Relaxed structures: Al0.5Ga0.5As/In0.5625Al0.4375P on GaAs(001)

Each layer is strained to the substrate's lattice, and an alloy is one quasirandom cell.

A superlattice of the two layers (Al23As24Ga12In13P24), relaxed in r2SCAN:
96
Lattice="7.9917 0 0 0 7.9917 0 0 0 34.2034" pbc="T T T"
Ga 4.009 4.013 0.704
Ga 7.976 4.011 0.691
Ga 4.01 7.977 0.708
Al 7.976 7.974 0.656
As 1.983 0 2.087
As 1.994 3.995 2.101
As 5.996 4.009 2.133
As 6.007 7.978 2.12
Al 1.995 1.995 3.513
Al 5.996 1.995 3.527
Al 1.995 5.995 3.511
Ga 5.995 5.995 3.548
As 0.003 1.996 4.942
As 3.992 1.994 4.938
As 3.985 5.999 4.947
As 0.01 5.996 4.951
Al 0.002 0.001 6.365
Al 3.994 0.001 6.368
Al 0.003 3.996 6.358
Ga 3.995 3.997 6.364
As 1.997 0.002 7.782
As 5.996 0 7.778
As 1.994 3.993 7.783
As 5.999 3.995 7.779
Al 1.994 1.997 9.199
Ga 5.995 1.998 9.203
Ga 1.996 5.992 9.201
Ga 5.996 5.993 9.201
As 0.003 1.989 10.624
As 3.992 1.998 10.606
As 0 6.002 10.629
As 3.996 5.993 10.612
Ga 3.996 0.002 12.023
Ga 0.001 3.994 12.031
Ga 3.996 3.993 12.023
Al 0.002 0.003 12.062
As 5.989 3.983 13.44
As 2.019 0.004 13.471
As 5.974 0.011 13.459
As 2.004 3.992 13.452
Ga 5.97 5.985 14.844
Al 2.025 2.006 14.888
Al 5.968 2.005 14.89
Al 2.026 5.986 14.873
As 0 1.976 16.239
As 7.98 6.01 16.206
As 3.997 2.086 16.345
As 4.012 5.905 16.309
In 7.97 4.009 17.833
Al 4.017 4.012 17.852
In 4.017 7.975 17.888
In 7.967 7.972 17.895
P 2.093 4.093 19.226
P 5.9 3.993 19.309
P 1.997 7.902 19.401
P 5.991 0.005 19.482
In 2.013 2.057 20.743
Al 5.979 2.051 20.714
Al 2.012 5.94 20.7
Al 5.979 5.943 20.698
P 3.999 5.886 22.024
P 7.988 5.875 22.002
P 7.873 2.107 22.129
P 4.117 2.099 22.153
Al 4.029 4.032 23.502
Al 7.958 4.031 23.498
In 4.033 7.951 23.501
In 7.95 7.951 23.502
P 2 4.003 24.758
P 5.992 4.116 24.876
P 2.006 0.005 24.971
P 5.98 7.888 25.091
In 2.022 2.068 26.406
In 5.976 2.065 26.405
In 2.02 5.935 26.407
Al 5.978 5.939 26.404
P 7.882 5.961 27.779
P 0.002 2.018 27.902
P 4.113 5.864 27.868
P 4 2.118 27.99
In 7.949 7.946 29.34
In 4.034 7.951 29.331
Al 4.032 4.031 29.377
In 7.952 4.031 29.395
P 2.101 4.12 30.75
P 1.998 7.871 30.814
P 5.885 4.001 30.88
P 5.988 7.99 30.945
In 2.017 2.015 32.169
Al 5.973 2.013 32.216
Al 2.018 5.978 32.207
Al 5.973 5.981 32.221
P 0.001 5.975 33.519
P 4.083 1.998 33.633
P 7.902 2.013 33.592
P 3.994 5.996 33.561
